Relaxed structures from a DFT study of these cases:
- solid Ru(C5H4SiMe3)2 (C5H4SiMe3 has SMILES C[Si](C)(C)c1cc[cH-]c1); molecular crystal, 2 formula units per primitive cell, hypothetical packing copied from the Fe analogue
- gaseous Ru(C5H4SiMe3)2 (C5H4SiMe3 has SMILES C[Si](C)(C)c1cc[cH-]c1); 2 formula units per primitive cell, hypothetical packing copied from the Fe analogue

They can include metastable forms, forms that only their symmetry keeps from distorting, and reference structures, such as a clean host or a free molecule. Many lattices were held, and may come from another functional.

The crystal (RuSi2C16H26), relaxed in rev-vdW-DF2 with the lattice free:
{"group": "P2_1/c", "cell": {"a": 6.047, "b": 7.872, "c": 17.369, "beta": 93.6}, "sites": [["C", "4e", 0.0279, 0.1124, 0.6741], ["C", "4e", 0.0596, 0.0272, 0.8777], ["C", "4e", 0.0754, 0.1909, 0.9136], ["C", "4e", 0.1354, 0.7291, 0.5571], ["C", "4e", 0.1614, 0.0391, 0.1159], ["C", "4e", 0.2805, 0.5883, 0.575], ["C", "4e", 0.4376, 0.2043, 0.2487], ["C", "4e", 0.4496, 0.1527, 0.584], ["H", "4e", 0.074, 0.6649, 0.7811], ["H", "4e", 0.0792, 0.5954, 0.879], ["H", "4e", 0.0855, 0.5145, 0.1934], ["H", "4e", 0.1784, 0.655, 0.0273], ["H", "4e", 0.1928, 0.537, 0.3499], ["H", "4e", 0.2211, 0.2276, 0.4171], ["H", "4e", 0.3343, 0.1408, 0.2901], ["H", "4e", 0.3526, 0.1226, 0.5299], ["H", "4e", 0.4146, 0.7387, 0.9301], ["H", "4e", 0.4201, 0.6206, 0.2604], ["H", "4e", 0.4526, 0.5788, 0.56], ["H", "4e", 0.4768, 0.5339, 0.8926], ["H", "4e", 0.4963, 0.6777, 0.7245], ["Ru", "2a", 0, 0, 0], ["Si", "4e", 0.2694, 0.2465, 0.1555]]}

A free molecule (16 C, 26 H, 1 Ru and 2 Si atoms), relaxed in rev-vdW-DF2:
45
pbc="F F F"
H 3.682 -4.153 -1.969
H 4.423 -2.541 -1.818
H 3.893 -3.413 -0.363
H 0.597 -1.545 -3.483
H 2.339 -1.364 -3.792
H 1.576 -2.959 -3.957
H -0.358 -3.122 -0.877
H 0.866 -3.788 0.229
H 0.633 -4.519 -1.373
H -4.174 2.765 3.101
H -4.581 1.473 1.945
H -4.221 3.11 1.354
H -0.645 0.291 3.185
H -2.318 -0.309 3.112
H -1.89 0.972 4.265
H -1.249 3.881 3.205
H -0.001 3.228 2.111
H -1.327 4.22 1.463
H 2.269 2.545 -0.096
H 1.506 1.191 2.13
H -1.511 -1.204 -2.12
H -0.912 1.283 -3.025
H 2.543 0.757 -2.107
H 1.303 -1.429 1.491
H -2.167 -1.009 0.497
H -1.206 3.015 -0.968
C 3.64 -3.202 -1.414
C 1.576 -2.032 -3.361
C 0.649 -3.562 -0.828
C -3.941 2.354 2.105
C -1.701 0.594 3.248
C -1.075 3.447 2.207
C 2.099 1.472 -0.025
C 1.694 0.757 1.15
C -1.527 -0.288 -1.533
C -1.213 1.026 -2.012
C 2.246 0.52 -1.087
C 1.591 -0.631 0.808
C -1.878 -0.179 -0.147
C -1.374 1.94 -0.919
C 1.934 -0.8 -0.587
C -1.79 1.207 0.256
Si 1.94 -2.4 -1.552
Si -2.117 1.901 1.959
Ru 0.177 0.499 -0.406

A free molecule (16 C, 26 H, 1 Ru and 2 Si atoms), relaxed in rev-vdW-DF2:
45
pbc="F F F"
H 3.175 -1.531 -4.162
H 3.959 -0.695 -2.798
H 3.652 -2.443 -2.708
H -0.093 0.723 -2.496
H 1.573 1.331 -2.645
H 0.812 0.49 -4.012
H -0.645 -2.333 -2.377
H 0.695 -3.502 -2.341
H 0.309 -2.647 -3.851
H -1.19 3.923 -0.437
H -1.9 2.487 -1.203
H -0.181 2.486 -0.739
H -3.65 2.418 2.734
H -4.11 2.461 1.018
H -3.378 3.896 1.778
H -0.594 2.315 3.538
H 0.635 2.45 2.258
H -0.411 3.842 2.646
H 2.157 0.3 2.639
H 2.038 -2.409 2.686
H -1.591 -2.82 2.586
H -1.942 -2.816 -0.103
H 1.903 1.104 0.067
H 1.707 -3.277 0.147
H -1.404 -0.253 3.411
H -1.977 -0.24 -0.938
C 3.239 -1.485 -3.063
C 0.9 0.5 -2.914
C 0.369 -2.535 -2.757
C -1.184 2.821 -0.434
C -3.351 2.795 1.743
C -0.387 2.745 2.545
C 2.027 -0.349 1.776
C 1.966 -1.781 1.801
C -1.647 -1.94 1.95
C -1.831 -1.937 0.529
C 1.891 0.071 0.411
C 1.791 -2.235 0.453
C -1.55 -0.577 2.382
C -1.849 -0.571 0.092
C 1.744 -1.093 -0.432
C -1.676 0.296 1.236
Si 1.553 -1.149 -2.291
Si -1.64 2.164 1.267
Ru 0.085 -0.998 1.006
